Relaxed structures: Ta5Al3

In Ta5Al3, one Ta atom in 20 (14-fold site) was replaced by Sc, Sn or Hf. All runs used one cell of 32 atoms, in which the atoms and the lattice relaxed.

Ta5Al3 (Fmmm), relaxed in HSE06:
{"group": "Fmmm", "cell": {"a": 9.574, "b": 9.581, "c": 11.814}, "sites": [["Al", "8f", 0.25, 0.25, 0.25], ["Al", "8g", 0.132, 0, 0], ["Al", "8h", 0, 0.1321, 0.5], ["Ta", "8e", 0.25, 0.25, 0], ["Ta", "16m", 0, 0.1635, 0.1556], ["Ta", "16n", 0.1629, 0, 0.3442]]}

Ta5Al3 (Fmmm), relaxed in HSE03:
{"group": "Fmmm", "cell": {"a": 9.579, "b": 9.587, "c": 11.818}, "sites": [["Al", "8f", 0.25, 0.25, 0.25], ["Al", "8g", 0.1321, 0, 0], ["Al", "8h", 0, 0.1321, 0.5], ["Ta", "8e", 0.25, 0.25, 0], ["Ta", "16m", 0, 0.1633, 0.1556], ["Ta", "16n", 0.1627, 0, 0.3442]]}

Sc substituting for Ta (14-fold site) in Ta5Al3 (Fmmm), 1 in 20, relaxed in r2SCAN:
{"group": "C2/m", "cell": {"a": 9.636, "b": 11.77, "c": 9.646, "beta": 90.02}, "sites": [["Al", "4g", 0, 0.2508, 0], ["Al", "4h", 0, 0.2513, 0.5], ["Al", "4i", 0.1162, 0, 0.7484], ["Al", "4i", 0.1194, 0.5, 0.25], ["Al", "4i", 0.2483, 0.5, 0.8838], ["Al", "4i", 0.2497, 0.5, 0.6195], ["Sc", "2a", 0, 0, 0], ["Ta", "2b", 0, 0.5, 0], ["Ta", "2c", 0, 0, 0.5], ["Ta", "2d", 0, 0.5, 0.5], ["Ta", "8j", 0.0857, 0.3449, 0.7507], ["Ta", "8j", 0.0915, 0.1602, 0.255], ["Ta", "8j", 0.2438, 0.3408, 0.0908], ["Ta", "8j", 0.2498, 0.3449, 0.4147]]}

Sc substituting for Ta (14-fold site) in Ta5Al3 (Fmmm), 1 in 20, relaxed in PBEsol:
{"group": "C2/m", "cell": {"a": 9.596, "b": 11.704, "c": 9.602, "beta": 90.02}, "sites": [["Al", "4g", 0, 0.2508, 0], ["Al", "4h", 0, 0.2512, 0.5], ["Al", "4i", 0.1152, 0, 0.7488], ["Al", "4i", 0.1187, 0.5, 0.25], ["Al", "4i", 0.2487, 0.5, 0.8848], ["Al", "4i", 0.2498, 0.5, 0.6188], ["Sc", "2a", 0, 0, 0], ["Ta", "2b", 0, 0.5, 0], ["Ta", "2c", 0, 0, 0.5], ["Ta", "2d", 0, 0.5, 0.5], ["Ta", "8j", 0.0864, 0.3443, 0.7508], ["Ta", "8j", 0.0921, 0.1608, 0.2547], ["Ta", "8j", 0.2441, 0.3401, 0.0916], ["Ta", "8j", 0.2498, 0.3442, 0.4138]]}

Sc substituting for Ta (14-fold site) in Ta5Al3 (Fmmm), 1 in 20, relaxed in HSE06:
{"group": "C2/m", "cell": {"a": 9.623, "b": 11.786, "c": 9.635, "beta": 90.01}, "sites": [["Al", "4g", 0, 0.2509, 0], ["Al", "4h", 0, 0.2514, 0.5], ["Al", "4i", 0.1158, 0, 0.7482], ["Al", "4i", 0.1196, 0.5, 0.2499], ["Al", "4i", 0.2482, 0.5, 0.8842], ["Al", "4i", 0.2497, 0.5, 0.6195], ["Sc", "2a", 0, 0, 0], ["Ta", "2b", 0, 0.5, 0], ["Ta", "2c", 0, 0, 0.5], ["Ta", "2d", 0, 0.5, 0.5], ["Ta", "8j", 0.0853, 0.3451, 0.7509], ["Ta", "8j", 0.0918, 0.1605, 0.2553], ["Ta", "8j", 0.2432, 0.3407, 0.0908], ["Ta", "8j", 0.2497, 0.3451, 0.4151]]}

Sc substituting for Ta (14-fold site) in Ta5Al3 (Fmmm), 1 in 20, relaxed in HSE03:
{"group": "C2/m", "cell": {"a": 9.629, "b": 11.792, "c": 9.64, "beta": 90.01}, "sites": [["Al", "4g", 0, 0.2509, 0], ["Al", "4h", 0, 0.2514, 0.5], ["Al", "4i", 0.1158, 0, 0.7482], ["Al", "4i", 0.1195, 0.5, 0.2499], ["Al", "4i", 0.2482, 0.5, 0.8841], ["Al", "4i", 0.2497, 0.5, 0.6194], ["Sc", "2a", 0, 0, 0], ["Ta", "2b", 0, 0.5, 0], ["Ta", "2c", 0, 0, 0.5], ["Ta", "2d", 0, 0.5, 0.5], ["Ta", "8j", 0.0854, 0.345, 0.7508], ["Ta", "8j", 0.0918, 0.1605, 0.2552], ["Ta", "8j", 0.2433, 0.3406, 0.0908], ["Ta", "8j", 0.2498, 0.345, 0.4149]]}

Sn substituting for Ta (14-fold site) in Ta5Al3 (Fmmm), 1 in 20, relaxed in r2SCAN:
{"group": "C2/m", "cell": {"a": 9.576, "b": 11.916, "c": 9.572, "beta": 90.13}, "sites": [["Al", "4g", 0, 0.2574, 0], ["Al", "4h", 0, 0.251, 0.5], ["Al", "4i", 0.1176, 0, 0.2556], ["Al", "4i", 0.1204, 0.5, 0.751], ["Al", "4i", 0.2451, 0.5, 0.119], ["Al", "4i", 0.2497, 0, 0.6189], ["Sn", "2a", 0, 0, 0], ["Ta", "2b", 0, 0.5, 0], ["Ta", "2c", 0, 0, 0.5], ["Ta", "2d", 0, 0.5, 0.5], ["Ta", "8j", 0.0841, 0.3463, 0.2497], ["Ta", "8j", 0.0916, 0.1608, 0.7454], ["Ta", "8j", 0.2438, 0.3406, 0.9111], ["Ta", "8j", 0.2495, 0.3447, 0.5856]]}

Sn substituting for Ta (14-fold site) in Ta5Al3 (Fmmm), 1 in 20, relaxed in PBEsol:
{"group": "C2/m", "cell": {"a": 9.539, "b": 11.855, "c": 9.535, "beta": 90.12}, "sites": [["Al", "4g", 0, 0.2572, 0], ["Al", "4h", 0, 0.2511, 0.5], ["Al", "4i", 0.1168, 0, 0.2555], ["Al", "4i", 0.1196, 0.5, 0.7509], ["Al", "4i", 0.2451, 0.5, 0.118], ["Al", "4i", 0.2497, 0, 0.6183], ["Sn", "2a", 0, 0, 0], ["Ta", "2b", 0, 0.5, 0], ["Ta", "2c", 0, 0, 0.5], ["Ta", "2d", 0, 0.5, 0.5], ["Ta", "8j", 0.0849, 0.3456, 0.2496], ["Ta", "8j", 0.0926, 0.1616, 0.7452], ["Ta", "8j", 0.2436, 0.3397, 0.9098], ["Ta", "8j", 0.2494, 0.3442, 0.5863]]}

Sn substituting for Ta (14-fold site) in Ta5Al3 (Fmmm), 1 in 20, relaxed in HSE06:
{"group": "C2/m", "cell": {"a": 9.559, "b": 11.956, "c": 9.549, "beta": 90.13}, "sites": [["Al", "4g", 0, 0.2581, 0], ["Al", "4h", 0, 0.2511, 0.5], ["Al", "4i", 0.1172, 0, 0.2561], ["Al", "4i", 0.1207, 0.5, 0.7512], ["Al", "4i", 0.2448, 0.5, 0.1186], ["Al", "4i", 0.2495, 0, 0.6191], ["Sn", "2a", 0, 0, 0], ["Ta", "2b", 0, 0.5, 0], ["Ta", "2c", 0, 0, 0.5], ["Ta", "2d", 0, 0.5, 0.5], ["Ta", "8j", 0.0837, 0.3469, 0.2498], ["Ta", "8j", 0.0919, 0.1613, 0.7453], ["Ta", "8j", 0.2433, 0.3401, 0.9108], ["Ta", "8j", 0.2496, 0.3452, 0.5849]]}

Sn substituting for Ta (14-fold site) in Ta5Al3 (Fmmm), 1 in 20, relaxed in HSE03:
{"group": "C2/m", "cell": {"a": 9.567, "b": 11.954, "c": 9.559, "beta": 90.13}, "sites": [["Al", "4g", 0, 0.2579, 0], ["Al", "4h", 0, 0.2511, 0.5], ["Al", "4i", 0.1172, 0, 0.256], ["Al", "4i", 0.1206, 0.5, 0.7511], ["Al", "4i", 0.2448, 0.5, 0.1187], ["Al", "4i", 0.2495, 0, 0.6189], ["Sn", "2a", 0, 0, 0], ["Ta", "2b", 0, 0.5, 0], ["Ta", "2c", 0, 0, 0.5], ["Ta", "2d", 0, 0.5, 0.5], ["Ta", "8j", 0.0838, 0.3467, 0.2498], ["Ta", "8j", 0.092, 0.1613, 0.7452], ["Ta", "8j", 0.2434, 0.3402, 0.9108], ["Ta", "8j", 0.2496, 0.345, 0.5852]]}

Hf substituting for Ta (14-fold site) in Ta5Al3 (Fmmm), 1 in 20, relaxed in r2SCAN:
{"group": "C2/m", "cell": {"a": 9.628, "b": 11.775, "c": 9.639, "beta": 90.03}, "sites": [["Al", "4g", 0, 0.2514, 0], ["Al", "4h", 0, 0.2504, 0.5], ["Al", "4i", 0.1179, 0, 0.7476], ["Al", "4i", 0.1186, 0.5, 0.2501], ["Al", "4i", 0.2474, 0.5, 0.8819], ["Al", "4i", 0.2499, 0.5, 0.6184], ["Hf", "2a", 0, 0, 0], ["Ta", "2b", 0, 0.5, 0], ["Ta", "2c", 0, 0, 0.5], ["Ta", "2d", 0, 0.5, 0.5], ["Ta", "8j", 0.0863, 0.3443, 0.7499], ["Ta", "8j", 0.0894, 0.158, 0.2527], ["Ta", "8j", 0.2471, 0.343, 0.0887], ["Ta", "8j", 0.2496, 0.3445, 0.4141]]}

Hf substituting for Ta (14-fold site) in Ta5Al3 (Fmmm), 1 in 20, relaxed in PBEsol:
{"group": "C2/m", "cell": {"a": 9.591, "b": 11.703, "c": 9.602, "beta": 90.02}, "sites": [["Al", "4g", 0, 0.2515, 0], ["Al", "4h", 0, 0.2503, 0.5], ["Al", "4i", 0.1171, 0, 0.7476], ["Al", "4i", 0.1177, 0.5, 0.2501], ["Al", "4i", 0.2474, 0.5, 0.8826], ["Al", "4i", 0.2499, 0.5, 0.6176], ["Hf", "2a", 0, 0, 0], ["Ta", "2b", 0, 0.5, 0], ["Ta", "2c", 0, 0, 0.5], ["Ta", "2d", 0, 0.5, 0.5], ["Ta", "8j", 0.0872, 0.3436, 0.7499], ["Ta", "8j", 0.0902, 0.1587, 0.2525], ["Ta", "8j", 0.2474, 0.3423, 0.0896], ["Ta", "8j", 0.2496, 0.3438, 0.4132]]}

Hf substituting for Ta (14-fold site) in Ta5Al3 (Fmmm), 1 in 20, relaxed in HSE06:
{"group": "C2/m", "cell": {"a": 9.617, "b": 11.791, "c": 9.629, "beta": 90.03}, "sites": [["Al", "4g", 0, 0.2514, 0], ["Al", "4h", 0, 0.2505, 0.5], ["Al", "4i", 0.1177, 0, 0.7475], ["Al", "4i", 0.1187, 0.5, 0.2501], ["Al", "4i", 0.2472, 0.5, 0.8822], ["Al", "4i", 0.25, 0.5, 0.6184], ["Hf", "2a", 0, 0, 0], ["Ta", "2b", 0, 0.5, 0], ["Ta", "2c", 0, 0, 0.5], ["Ta", "2d", 0, 0.5, 0.5], ["Ta", "8j", 0.086, 0.3445, 0.7499], ["Ta", "8j", 0.0895, 0.1582, 0.2529], ["Ta", "8j", 0.2468, 0.3429, 0.0886], ["Ta", "8j", 0.2497, 0.3446, 0.4145]]}

Hf substituting for Ta (14-fold site) in Ta5Al3 (Fmmm), 1 in 20, relaxed in HSE03:
{"group": "C2/m", "cell": {"a": 9.622, "b": 11.797, "c": 9.635, "beta": 90.03}, "sites": [["Al", "4g", 0, 0.2514, 0], ["Al", "4h", 0, 0.2504, 0.5], ["Al", "4i", 0.1177, 0, 0.7475], ["Al", "4i", 0.1186, 0.5, 0.2501], ["Al", "4i", 0.2472, 0.5, 0.8821], ["Al", "4i", 0.25, 0.5, 0.6183], ["Hf", "2a", 0, 0, 0], ["Ta", "2b", 0, 0.5, 0], ["Ta", "2c", 0, 0, 0.5], ["Ta", "2d", 0, 0.5, 0.5], ["Ta", "8j", 0.0861, 0.3444, 0.7499], ["Ta", "8j", 0.0896, 0.1582, 0.2529], ["Ta", "8j", 0.2469, 0.3429, 0.0887], ["Ta", "8j", 0.2497, 0.3445, 0.4143]]}
